Relaxed structures from a DFT study of the etch step (*O)2Si(OH)2 + HF(g) → (*O)2SiF(OH) + H2O(g) (HF replacing OH, with a neighbouring group of the surface as the proton's relay) on α-quartz SiO2(0001) with 9.7 geminal silanols per nm²

They can include metastable forms and reference structures, such as a clean host or a free molecule. Learned potentials proposed many of the starting structures, and made any amorphous part.

A slab (FH29O84Si35), relaxed in r2SCAN+rVV10 with the first 56 atoms held:
149
Lattice="12.8783 0 0 -6.4392 11.153 0 0 0 25" pbc="T T F"
O 4.898 0.035 6
H 0.004 0.703 6.009
O 0.299 1.628 6
H 8.283 2.296 6.009
O 8.578 3.221 6
H 3.683 3.89 6.009
O 3.978 4.815 6
H -0.916 5.483 6.009
O -0.621 6.408 6
H 7.363 7.076 6.009
O 7.658 8.001 6
H 2.764 8.669 6.009
O 3.058 9.595 6
H -1.836 10.263 6.009
H 6.634 0.006 6.192
H 2.035 1.599 6.192
H 10.314 3.192 6.192
H 5.714 4.786 6.192
H 1.115 6.379 6.192
H -3.484 7.972 6.192
H 4.794 9.565 6.192
O 7.541 0.274 6.441
O 2.942 1.867 6.441
O -1.658 3.46 6.441
O 6.621 5.053 6.441
O 2.022 6.647 6.441
O -2.578 8.24 6.441
O 5.701 9.833 6.441
Si 4.106 0.968 7.098
Si -0.493 2.562 7.098
Si 7.786 4.155 7.098
Si 3.187 5.748 7.098
Si -1.413 7.341 7.098
Si 6.866 8.935 7.098
Si 2.267 10.528 7.098
O 9.677 0.513 7.697
O 5.077 2.107 7.697
O 0.478 3.7 7.697
O 8.757 5.293 7.697
O 4.157 6.887 7.697
O -0.442 8.48 7.697
O -5.042 10.073 7.697
O -0.869 1.538 8.291
O 7.41 3.131 8.291
O 2.81 4.724 8.291
O -1.789 6.317 8.291
O 6.49 7.911 8.291
O 1.891 9.504 8.291
O -2.709 11.097 8.291
Si 10.744 0.739 8.89
Si 6.144 2.333 8.89
Si 1.545 3.926 8.89
Si -3.054 5.519 8.89
Si 5.225 7.113 8.89
Si 0.625 8.706 8.89
Si -3.974 10.299 8.89
O 6.627 0.916 9.484
O 2.015 2.5 9.466
O 10.298 4.101 9.488
O 5.695 5.688 9.475
O 1.067 7.282 9.5
O -3.498 8.88 9.482
O 4.783 10.475 9.489
O 10.066 1.571 10.094
O 5.46 3.165 10.093
O 0.869 4.757 10.101
O 9.146 6.357 10.093
O 4.56 7.949 10.101
O -0.053 9.544 10.093
O -4.647 11.133 10.1
Si 1.751 1.48 10.689
Si 10.029 3.063 10.697
Si 5.424 4.661 10.691
Si 0.817 6.248 10.717
Si -3.759 7.851 10.7
Si 4.528 9.444 10.708
Si -0.085 11.037 10.696
O 4.902 0.102 11.367
O 0.303 1.689 11.369
O 8.568 3.256 11.36
O 3.976 4.875 11.372
O -0.622 6.427 11.437
O 7.677 8.069 11.392
O 3.075 9.646 11.385
O 7.497 0.11 11.816
O 2.903 1.743 11.792
O -1.71 3.295 11.821
O 6.573 4.9 11.803
O 1.977 6.501 11.815
O -2.606 8.087 11.808
O 5.676 9.686 11.823
Si 4.199 1.064 12.461
Si -0.406 2.621 12.486
Si 7.868 4.21 12.46
Si 3.275 5.821 12.48
Si -1.346 7.389 12.523
Si 6.973 9.008 12.504
Si 2.353 10.582 12.488
O 8.958 5.3 12.94
O 9.855 0.529 12.996
O 5.279 2.152 12.961
O 0.663 3.715 12.993
O 4.347 6.913 12.983
O -0.27 8.474 13.031
O -4.837 10.097 13.027
O 3.739 0.255 13.778
O -0.846 1.771 13.788
O 7.429 3.406 13.792
O 2.825 4.995 13.794
O -1.858 6.604 13.846
O 6.511 8.166 13.804
O 1.901 9.751 13.797
Si 10.784 0.87 14.281
Si 6.18 2.491 14.268
Si 1.576 4.09 14.282
Si -3.024 5.566 14.263
Si 5.263 7.257 14.277
Si 0.65 8.862 14.309
Si -3.936 10.514 14.312
O -2.174 4.329 14.866
O 6.923 1.24 14.971
O 2.322 2.851 15.005
O 6.011 5.986 14.954
O 1.388 7.625 15.044
O 5.09 10.769 14.98
H 10.292 3.485 15.148
O -3.17 9.31 15.071
H 6.516 0.372 15.17
H 1.906 1.988 15.208
H 5.589 5.125 15.156
H 7.85 6.082 15.183
H 0.983 6.752 15.219
H 4.681 9.908 15.195
H 0.602 0.045 15.281
O 1.554 0.25 15.304
H 8.919 1.592 15.295
O 9.877 1.765 15.307
H 4.296 3.185 15.275
O 5.251 3.382 15.278
H -0.308 4.78 15.255
O 0.644 4.991 15.279
H 3.389 7.94 15.306
O 4.344 8.13 15.307
H -1.23 9.618 15.279
O -0.269 9.789 15.294
O 8.808 6.143 15.39
H -3.534 8.884 15.877
H -3.949 7.12 16.53
F -3.904 7.889 17.122

A slab (FH29O84Si35), relaxed in r2SCAN+rVV10 with the first 56 atoms held:
149
Lattice="12.8783 0 0 -6.4392 11.153 0 0 0 25" pbc="T T F"
O 4.898 0.035 6
H 0.004 0.703 6.009
O 0.299 1.628 6
H 8.283 2.296 6.009
O 8.578 3.221 6
H 3.683 3.89 6.009
O 3.978 4.815 6
H -0.916 5.483 6.009
O -0.621 6.408 6
H 7.363 7.076 6.009
O 7.658 8.001 6
H 2.764 8.669 6.009
O 3.058 9.595 6
H -1.836 10.263 6.009
H 6.634 0.006 6.192
H 2.035 1.599 6.192
H 10.314 3.192 6.192
H 5.714 4.786 6.192
H 1.115 6.379 6.192
H -3.484 7.972 6.192
H 4.794 9.565 6.192
O 7.541 0.274 6.441
O 2.942 1.867 6.441
O -1.658 3.46 6.441
O 6.621 5.053 6.441
O 2.022 6.647 6.441
O -2.578 8.24 6.441
O 5.701 9.833 6.441
Si 4.106 0.968 7.098
Si -0.493 2.562 7.098
Si 7.786 4.155 7.098
Si 3.187 5.748 7.098
Si -1.413 7.341 7.098
Si 6.866 8.935 7.098
Si 2.267 10.528 7.098
O 9.677 0.513 7.697
O 5.077 2.107 7.697
O 0.478 3.7 7.697
O 8.757 5.293 7.697
O 4.157 6.887 7.697
O -0.442 8.48 7.697
O -5.042 10.073 7.697
O -0.869 1.538 8.291
O 7.41 3.131 8.291
O 2.81 4.724 8.291
O -1.789 6.317 8.291
O 6.49 7.911 8.291
O 1.891 9.504 8.291
O -2.709 11.097 8.291
Si 10.744 0.739 8.89
Si 6.144 2.333 8.89
Si 1.545 3.926 8.89
Si -3.054 5.519 8.89
Si 5.225 7.113 8.89
Si 0.625 8.706 8.89
Si -3.974 10.299 8.89
O 6.637 0.912 9.461
O 2.03 2.515 9.502
O 10.313 4.099 9.471
O 5.674 5.688 9.495
O 1.11 7.3 9.512
O -3.51 8.877 9.482
O 4.79 10.479 9.486
O 10.031 1.566 10.074
O 5.467 3.157 10.102
O 0.857 4.765 10.084
O 9.143 6.358 10.096
O 4.556 7.953 10.098
O -0.074 9.548 10.082
O -4.641 11.138 10.101
Si 1.741 1.478 10.708
Si 9.981 3.061 10.663
Si 5.401 4.652 10.706
Si 0.823 6.249 10.708
Si -3.776 7.854 10.705
Si 4.514 9.449 10.7
Si -0.099 11.046 10.677
O 4.893 0.165 11.336
O 0.267 1.687 11.339
O 8.51 3.308 11.27
O 3.939 4.822 11.375
O -0.638 6.458 11.363
O 7.666 8.084 11.407
O 3.056 9.663 11.362
O 7.467 0.112 11.811
O -1.8 3.253 11.83
O 6.527 4.901 11.841
O -2.623 8.1 11.812
O 5.65 9.691 11.825
O 2.851 1.706 11.87
O 1.948 6.442 11.856
Si 7.852 4.207 12.439
Si 4.184 1.039 12.497
Si -0.483 2.582 12.456
Si 3.233 5.724 12.517
Si -1.335 7.4 12.477
Si 6.928 9.002 12.522
Si 2.34 10.603 12.467
O 0.528 3.744 12.938
O 8.932 5.29 12.949
O 9.811 0.581 12.958
O -0.251 8.48 12.984
O 5.203 2.145 13.082
O 4.31 6.786 13.058
O -4.901 10.096 13.082
O 7.471 3.311 13.721
O 3.783 0.107 13.752
O -0.857 1.722 13.772
O 2.751 4.842 13.797
O -1.799 6.564 13.779
O 6.448 8.134 13.79
O 1.911 9.755 13.775
Si 1.4 4.086 14.245
Si -3.046 5.647 14.25
Si 10.738 0.854 14.269
Si 6.238 2.445 14.301
Si 5.243 7.199 14.32
Si 0.676 8.838 14.265
Si -3.886 10.371 14.308
O 6.949 1.15 14.954
H 1.419 1.866 14.969
O 1.87 2.731 15.033
O -2.296 4.407 14.967
O 6.061 5.992 15.022
O 1.422 7.585 14.967
O -3.141 9.105 14.983
O 4.912 10.705 14.958
H 6.53 0.284 15.137
H 10.192 3.522 15.144
O 0.543 5.057 15.234
H 0.979 6.734 15.164
H -3.564 8.238 15.166
H 4.49 9.851 15.152
H 8.918 1.604 15.313
O 9.866 1.817 15.271
H -0.414 4.861 15.274
H 5.707 5.106 15.251
H 7.945 6.351 15.251
O 8.904 6.538 15.258
H 3.337 7.852 15.293
O 4.291 8.048 15.339
H -1.201 9.503 15.278
O -0.25 9.712 15.293
O 1.688 0.075 15.403
O 5.524 3.4 15.41
H 4.871 2.99 16.01
H 2.887 2.462 16.07
H 2.051 0.115 16.293
F 3.568 2.184 16.716

A slab (FH27O83Si35), relaxed in r2SCAN+rVV10 with the first 56 atoms held:
146
Lattice="12.8783 0 0 -6.4392 11.153 0 0 0 25" pbc="T T F"
O 4.898 0.035 6
H 0.004 0.703 6.009
O 0.299 1.628 6
H 8.283 2.296 6.009
O 8.578 3.221 6
H 3.683 3.89 6.009
O 3.978 4.815 6
H -0.916 5.483 6.009
O -0.621 6.408 6
H 7.363 7.076 6.009
O 7.658 8.001 6
H 2.764 8.669 6.009
O 3.058 9.595 6
H -1.836 10.263 6.009
H 6.634 0.006 6.192
H 2.035 1.599 6.192
H 10.314 3.192 6.192
H 5.714 4.786 6.192
H 1.115 6.379 6.192
H -3.484 7.972 6.192
H 4.794 9.565 6.192
O 7.541 0.274 6.441
O 2.942 1.867 6.441
O -1.658 3.46 6.441
O 6.621 5.053 6.441
O 2.022 6.647 6.441
O -2.578 8.24 6.441
O 5.701 9.833 6.441
Si 4.106 0.968 7.098
Si -0.493 2.562 7.098
Si 7.786 4.155 7.098
Si 3.187 5.748 7.098
Si -1.413 7.341 7.098
Si 6.866 8.935 7.098
Si 2.267 10.528 7.098
O 9.677 0.513 7.697
O 5.077 2.107 7.697
O 0.478 3.7 7.697
O 8.757 5.293 7.697
O 4.157 6.887 7.697
O -0.442 8.48 7.697
O -5.042 10.073 7.697
O -0.869 1.538 8.291
O 7.41 3.131 8.291
O 2.81 4.724 8.291
O -1.789 6.317 8.291
O 6.49 7.911 8.291
O 1.891 9.504 8.291
O -2.709 11.097 8.291
Si 10.744 0.739 8.89
Si 6.144 2.333 8.89
Si 1.545 3.926 8.89
Si -3.054 5.519 8.89
Si 5.225 7.113 8.89
Si 0.625 8.706 8.89
Si -3.974 10.299 8.89
O 6.633 0.91 9.466
O 2.019 2.508 9.491
O 10.294 4.104 9.497
O 5.69 5.69 9.484
O 1.101 7.287 9.483
O -3.505 8.88 9.488
O 4.785 10.476 9.486
O 10.056 1.574 10.088
O 5.468 3.161 10.099
O 0.864 4.76 10.093
O 9.141 6.364 10.094
O 4.555 7.952 10.098
O -0.062 9.537 10.09
O -4.652 11.133 10.097
Si 1.735 1.474 10.7
Si 10.013 3.063 10.703
Si 5.422 4.658 10.698
Si 0.828 6.254 10.695
Si -3.771 7.855 10.708
Si 4.514 9.448 10.703
Si -0.097 11.036 10.677
O 4.879 0.116 11.315
O 0.277 1.677 11.362
O 8.555 3.27 11.365
O 3.965 4.852 11.367
O -0.624 6.463 11.37
O 7.675 8.089 11.418
O 3.058 9.663 11.369
O 7.463 0.107 11.816
O 2.864 1.701 11.839
O -1.732 3.284 11.834
O 6.563 4.9 11.817
O 1.969 6.487 11.815
O -2.618 8.095 11.817
O 5.653 9.689 11.827
Si 4.189 1.026 12.455
Si -0.435 2.591 12.492
Si 7.858 4.21 12.481
Si 3.263 5.794 12.478
Si -1.325 7.404 12.482
Si 6.934 9.01 12.526
Si 2.339 10.604 12.473
O 9.811 0.582 12.962
O 5.243 2.124 12.979
O 0.628 3.697 12.993
O 8.939 5.294 12.983
O 4.341 6.874 12.986
O -0.256 8.496 12.991
O -4.901 10.116 13.083
O 3.795 0.135 13.747
O -0.864 1.738 13.794
O 7.404 3.382 13.793
O 2.8 4.959 13.785
O -1.78 6.568 13.789
O 6.47 8.159 13.814
O 1.909 9.761 13.786
Si 10.729 0.873 14.277
Si 6.158 2.47 14.275
Si 1.539 4.076 14.275
Si -3.024 5.654 14.273
Si 5.235 7.233 14.294
Si 0.67 8.848 14.275
Si -3.864 10.387 14.285
O 6.898 1.219 14.979
O 2.286 2.823 14.993
O -2.282 4.414 14.994
O 6.008 5.987 14.983
O 1.41 7.586 14.969
O -3.159 9.124 14.984
O 4.9 10.731 14.984
H 6.496 0.35 15.175
H 10.201 3.529 15.159
H 5.597 5.127 15.195
H 0.983 6.73 15.173
H -3.578 8.253 15.162
H 4.477 9.874 15.161
H 8.889 1.641 15.291
O 9.84 1.842 15.26
H 1.817 2.038 15.3
H 4.282 3.172 15.284
O 5.236 3.36 15.293
H -0.338 4.781 15.272
O 0.619 4.969 15.287
H 7.974 6.367 15.271
O 8.929 6.56 15.276
H 3.322 7.863 15.274
O 4.274 8.07 15.313
H -1.193 9.51 15.318
O -0.246 9.731 15.305
F 1.805 0.097 15.379

A slab (FH27O83Si35), relaxed in r2SCAN+rVV10 with the first 56 atoms held:
146
Lattice="12.8783 0 0 -6.4392 11.153 0 0 0 25" pbc="T T F"
O 4.898 0.035 6
H 0.004 0.703 6.009
O 0.299 1.628 6
H 8.283 2.296 6.009
O 8.578 3.221 6
H 3.683 3.89 6.009
O 3.978 4.815 6
H -0.916 5.483 6.009
O -0.621 6.408 6
H 7.363 7.076 6.009
O 7.658 8.001 6
H 2.764 8.669 6.009
O 3.058 9.595 6
H -1.836 10.263 6.009
H 6.634 0.006 6.192
H 2.035 1.599 6.192
H 10.314 3.192 6.192
H 5.714 4.786 6.192
H 1.115 6.379 6.192
H -3.484 7.972 6.192
H 4.794 9.565 6.192
O 7.541 0.274 6.441
O 2.942 1.867 6.441
O -1.658 3.46 6.441
O 6.621 5.053 6.441
O 2.022 6.647 6.441
O -2.578 8.24 6.441
O 5.701 9.833 6.441
Si 4.106 0.968 7.098
Si -0.493 2.562 7.098
Si 7.786 4.155 7.098
Si 3.187 5.748 7.098
Si -1.413 7.341 7.098
Si 6.866 8.935 7.098
Si 2.267 10.528 7.098
O 9.677 0.513 7.697
O 5.077 2.107 7.697
O 0.478 3.7 7.697
O 8.757 5.293 7.697
O 4.157 6.887 7.697
O -0.442 8.48 7.697
O -5.042 10.073 7.697
O -0.869 1.538 8.291
O 7.41 3.131 8.291
O 2.81 4.724 8.291
O -1.789 6.317 8.291
O 6.49 7.911 8.291
O 1.891 9.504 8.291
O -2.709 11.097 8.291
Si 10.744 0.739 8.89
Si 6.144 2.333 8.89
Si 1.545 3.926 8.89
Si -3.054 5.519 8.89
Si 5.225 7.113 8.89
Si 0.625 8.706 8.89
Si -3.974 10.299 8.89
O 6.615 0.914 9.488
O 2.027 2.51 9.488
O 10.296 4.098 9.481
O 5.702 5.693 9.48
O 1.081 7.284 9.493
O -3.499 8.879 9.482
O 4.778 10.469 9.476
O 10.066 1.573 10.096
O 5.472 3.169 10.098
O 0.861 4.761 10.094
O 9.151 6.356 10.097
O 4.537 7.943 10.091
O -0.049 9.543 10.097
O -4.649 11.135 10.095
Si 1.752 1.475 10.698
Si 10.031 3.069 10.699
Si 5.44 4.666 10.699
Si 0.819 6.252 10.709
Si -3.765 7.85 10.699
Si 4.497 9.439 10.688
Si -0.089 11.035 10.703
O 4.898 0.082 11.383
O 0.3 1.681 11.367
O 8.584 3.281 11.383
O 3.988 4.875 11.376
O -0.62 6.457 11.417
O 7.658 8.062 11.368
O 3.043 9.656 11.355
O 7.489 0.122 11.826
O 2.893 1.703 11.826
O -1.696 3.304 11.808
O 6.587 4.911 11.81
O 1.976 6.492 11.814
O -2.622 8.097 11.815
O 5.633 9.669 11.812
Si 4.191 1.022 12.49
Si -0.402 2.624 12.479
Si 7.883 4.234 12.488
Si 3.278 5.819 12.48
Si -1.345 7.404 12.514
Si 6.932 8.99 12.472
Si 2.353 10.591 12.478
O 9.867 0.524 12.989
O 5.258 2.105 13.014
O 0.681 3.709 12.976
O 8.957 5.324 12.992
O 4.336 6.924 12.982
O -0.279 8.509 13.023
O -4.897 10.119 12.958
O 3.721 0.174 13.796
O -0.841 1.779 13.784
O 7.417 3.401 13.792
O 2.834 4.987 13.792
O -1.824 6.62 13.838
O 6.503 8.164 13.788
O 1.918 9.746 13.786
Si 10.79 0.875 14.276
Si 6.183 2.487 14.293
Si 1.58 4.086 14.273
Si -3.004 5.606 14.313
Si 5.253 7.263 14.28
Si 0.68 8.839 14.286
Si -4.03 10.512 14.252
O -2.116 4.342 14.833
O 6.948 1.248 14.999
O 2.323 2.841 14.997
O 5.971 6.003 14.983
O 1.409 7.579 14.983
F -3.461 9.229 14.983
O 5.107 10.777 14.975
H 6.55 0.381 15.205
H 1.885 1.996 15.213
H 10.34 3.524 15.157
H -0.317 4.777 15.221
H 5.559 5.14 15.182
H 0.998 6.707 15.163
H 4.698 9.91 15.177
H 0.557 0.025 15.292
O 1.511 0.235 15.28
H 8.924 1.597 15.293
O 9.884 1.758 15.308
H 4.294 3.175 15.285
O 5.249 3.366 15.306
O 0.64 4.979 15.266
H 7.994 6.24 15.349
H 3.386 7.97 15.294
O 4.338 8.172 15.289
O -0.184 9.762 15.335
O 8.952 6.198 15.489
H -1.108 9.518 15.461

A slab (FH27O83Si35), relaxed in r2SCAN+rVV10 with the first 56 atoms held:
146
Lattice="12.8783 0 0 -6.4392 11.153 0 0 0 25" pbc="T T F"
O 4.898 0.035 6
H 0.004 0.703 6.009
O 0.299 1.628 6
H 8.283 2.296 6.009
O 8.578 3.221 6
H 3.683 3.89 6.009
O 3.978 4.815 6
H -0.916 5.483 6.009
O -0.621 6.408 6
H 7.363 7.076 6.009
O 7.658 8.001 6
H 2.764 8.669 6.009
O 3.058 9.595 6
H -1.836 10.263 6.009
H 6.634 0.006 6.192
H 2.035 1.599 6.192
H 10.314 3.192 6.192
H 5.714 4.786 6.192
H 1.115 6.379 6.192
H -3.484 7.972 6.192
H 4.794 9.565 6.192
O 7.541 0.274 6.441
O 2.942 1.867 6.441
O -1.658 3.46 6.441
O 6.621 5.053 6.441
O 2.022 6.647 6.441
O -2.578 8.24 6.441
O 5.701 9.833 6.441
Si 4.106 0.968 7.098
Si -0.493 2.562 7.098
Si 7.786 4.155 7.098
Si 3.187 5.748 7.098
Si -1.413 7.341 7.098
Si 6.866 8.935 7.098
Si 2.267 10.528 7.098
O 9.677 0.513 7.697
O 5.077 2.107 7.697
O 0.478 3.7 7.697
O 8.757 5.293 7.697
O 4.157 6.887 7.697
O -0.442 8.48 7.697
O -5.042 10.073 7.697
O -0.869 1.538 8.291
O 7.41 3.131 8.291
O 2.81 4.724 8.291
O -1.789 6.317 8.291
O 6.49 7.911 8.291
O 1.891 9.504 8.291
O -2.709 11.097 8.291
Si 10.744 0.739 8.89
Si 6.144 2.333 8.89
Si 1.545 3.926 8.89
Si -3.054 5.519 8.89
Si 5.225 7.113 8.89
Si 0.625 8.706 8.89
Si -3.974 10.299 8.89
O 6.615 0.914 9.489
O 2.027 2.51 9.489
O 10.296 4.098 9.481
O 5.702 5.693 9.48
O 1.081 7.284 9.493
O -3.499 8.879 9.482
O 4.778 10.469 9.476
O 10.066 1.573 10.096
O 5.472 3.169 10.098
O 0.861 4.762 10.094
O 9.151 6.356 10.097
O 4.537 7.943 10.091
O -0.049 9.543 10.097
O -4.649 11.135 10.095
Si 1.752 1.475 10.698
Si 10.031 3.069 10.699
Si 5.44 4.666 10.699
Si 0.819 6.252 10.709
Si -3.765 7.85 10.699
Si 4.497 9.439 10.688
Si -0.089 11.035 10.703
O 4.898 0.082 11.383
O 0.3 1.68 11.367
O 8.584 3.281 11.383
O 3.988 4.875 11.376
O -0.62 6.457 11.416
O 7.657 8.062 11.367
O 3.043 9.655 11.354
O 7.489 0.122 11.826
O 2.893 1.703 11.826
O -1.696 3.305 11.807
O 6.586 4.911 11.81
O 1.975 6.492 11.814
O -2.623 8.097 11.816
O 5.633 9.669 11.812
Si 4.191 1.022 12.49
Si -0.402 2.624 12.479
Si 7.883 4.235 12.488
Si 3.277 5.819 12.48
Si -1.345 7.404 12.514
Si 6.932 8.99 12.472
Si 2.353 10.591 12.478
O 9.867 0.523 12.989
O 5.258 2.104 13.014
O 0.681 3.709 12.976
O 8.956 5.324 12.993
O 4.335 6.925 12.983
O -0.28 8.509 13.023
O -4.897 10.119 12.958
O 3.721 0.174 13.796
O -0.842 1.779 13.784
O 7.417 3.401 13.792
O 2.833 4.986 13.792
O -1.824 6.619 13.838
O 6.503 8.164 13.788
O 1.918 9.745 13.786
Si 10.79 0.874 14.277
Si 6.184 2.487 14.293
Si 1.58 4.085 14.273
Si -3.003 5.605 14.313
Si 5.252 7.263 14.28
Si 0.679 8.839 14.286
Si -4.03 10.512 14.252
O -2.116 4.342 14.833
O 6.949 1.248 14.999
O 2.322 2.841 14.997
O 5.971 6.002 14.983
O 1.407 7.579 14.984
F -3.461 9.229 14.983
O 5.107 10.777 14.975
H 6.551 0.38 15.204
H 1.884 1.996 15.213
H 10.34 3.524 15.157
H -0.317 4.777 15.221
H 5.558 5.14 15.182
H 0.997 6.707 15.163
H 4.699 9.91 15.178
H 0.556 0.025 15.291
O 1.511 0.235 15.28
H 8.923 1.597 15.293
O 9.883 1.758 15.307
H 4.294 3.174 15.285
O 5.249 3.366 15.306
O 0.64 4.979 15.266
H 7.995 6.241 15.35
H 3.387 7.971 15.296
O 4.339 8.173 15.289
O -0.184 9.763 15.334
O 8.953 6.199 15.489
H -1.109 9.521 15.458

A slab (FH27O83Si35), relaxed in r2SCAN+rVV10 with the first 56 atoms held:
146
Lattice="12.8783 0 0 -6.4392 11.153 0 0 0 25" pbc="T T F"
O 4.898 0.035 6
H 0.004 0.703 6.009
O 0.299 1.628 6
H 8.283 2.296 6.009
O 8.578 3.221 6
H 3.683 3.89 6.009
O 3.978 4.815 6
H -0.916 5.483 6.009
O -0.621 6.408 6
H 7.363 7.076 6.009
O 7.658 8.001 6
H 2.764 8.669 6.009
O 3.058 9.595 6
H -1.836 10.263 6.009
H 6.634 0.006 6.192
H 2.035 1.599 6.192
H 10.314 3.192 6.192
H 5.714 4.786 6.192
H 1.115 6.379 6.192
H -3.484 7.972 6.192
H 4.794 9.565 6.192
O 7.541 0.274 6.441
O 2.942 1.867 6.441
O -1.658 3.46 6.441
O 6.621 5.053 6.441
O 2.022 6.647 6.441
O -2.578 8.24 6.441
O 5.701 9.833 6.441
Si 4.106 0.968 7.098
Si -0.493 2.562 7.098
Si 7.786 4.155 7.098
Si 3.187 5.748 7.098
Si -1.413 7.341 7.098
Si 6.866 8.935 7.098
Si 2.267 10.528 7.098
O 9.677 0.513 7.697
O 5.077 2.107 7.697
O 0.478 3.7 7.697
O 8.757 5.293 7.697
O 4.157 6.887 7.697
O -0.442 8.48 7.697
O -5.042 10.073 7.697
O -0.869 1.538 8.291
O 7.41 3.131 8.291
O 2.81 4.724 8.291
O -1.789 6.317 8.291
O 6.49 7.911 8.291
O 1.891 9.504 8.291
O -2.709 11.097 8.291
Si 10.744 0.739 8.89
Si 6.144 2.333 8.89
Si 1.545 3.926 8.89
Si -3.054 5.519 8.89
Si 5.225 7.113 8.89
Si 0.625 8.706 8.89
Si -3.974 10.299 8.89
O 6.634 0.911 9.467
O 2.019 2.508 9.491
O 10.295 4.104 9.497
O 5.692 5.69 9.485
O 1.102 7.287 9.484
O -3.505 8.881 9.488
O 4.786 10.477 9.488
O 10.055 1.574 10.087
O 5.466 3.161 10.098
O 0.863 4.76 10.092
O 9.14 6.364 10.093
O 4.554 7.952 10.098
O -0.063 9.537 10.089
O -4.653 11.133 10.097
Si 1.733 1.474 10.699
Si 10.012 3.063 10.701
Si 5.42 4.658 10.697
Si 0.825 6.254 10.694
Si -3.774 7.855 10.707
Si 4.512 9.448 10.703
Si -0.099 11.036 10.676
O 4.875 0.117 11.311
O 0.274 1.679 11.358
O 8.552 3.272 11.36
O 3.961 4.854 11.363
O -0.628 6.464 11.366
O 7.671 8.09 11.414
O 3.055 9.664 11.366
O 7.458 0.106 11.818
O 2.86 1.7 11.841
O -1.736 3.284 11.835
O 6.558 4.898 11.82
O 1.964 6.485 11.819
O -2.623 8.094 11.82
O 5.649 9.687 11.83
Si 4.186 1.024 12.454
Si -0.438 2.59 12.49
Si 7.855 4.208 12.48
Si 3.259 5.792 12.478
Si -1.329 7.402 12.481
Si 6.931 9.008 12.527
Si 2.336 10.602 12.473
O 9.805 0.582 12.964
O 5.24 2.121 12.98
O 0.624 3.696 12.992
O 8.935 5.293 12.984
O 4.337 6.873 12.987
O -0.259 8.493 12.991
O -4.903 10.112 13.084
O 3.794 0.129 13.745
O -0.865 1.735 13.791
O 7.404 3.375 13.79
O 2.8 4.952 13.783
O -1.78 6.561 13.786
O 6.471 8.151 13.812
O 1.908 9.755 13.784
Si 10.73 0.866 14.274
Si 6.159 2.465 14.273
Si 1.539 4.071 14.273
Si -3.024 5.648 14.271
Si 5.236 7.226 14.294
Si 0.669 8.842 14.274
Si -3.864 10.382 14.285
O 6.898 1.211 14.975
O 2.285 2.816 14.988
O -2.279 4.406 14.987
O 6.009 5.977 14.977
O 1.41 7.579 14.966
O -3.156 9.118 14.98
O 4.91 10.72 14.969
H 6.495 0.344 15.174
H 10.202 3.524 15.16
H 5.597 5.118 15.192
H 0.983 6.724 15.173
H -3.575 8.248 15.163
H 4.482 9.869 15.161
H 8.893 1.63 15.295
O 9.844 1.828 15.268
H 1.814 2.034 15.301
H 4.285 3.166 15.285
O 5.238 3.353 15.294
H -0.336 4.776 15.273
O 0.621 4.962 15.289
H 7.977 6.36 15.275
O 8.933 6.552 15.28
H 3.327 7.856 15.278
O 4.279 8.061 15.317
H -1.192 9.503 15.318
O -0.245 9.723 15.307
F 1.809 0.089 15.382
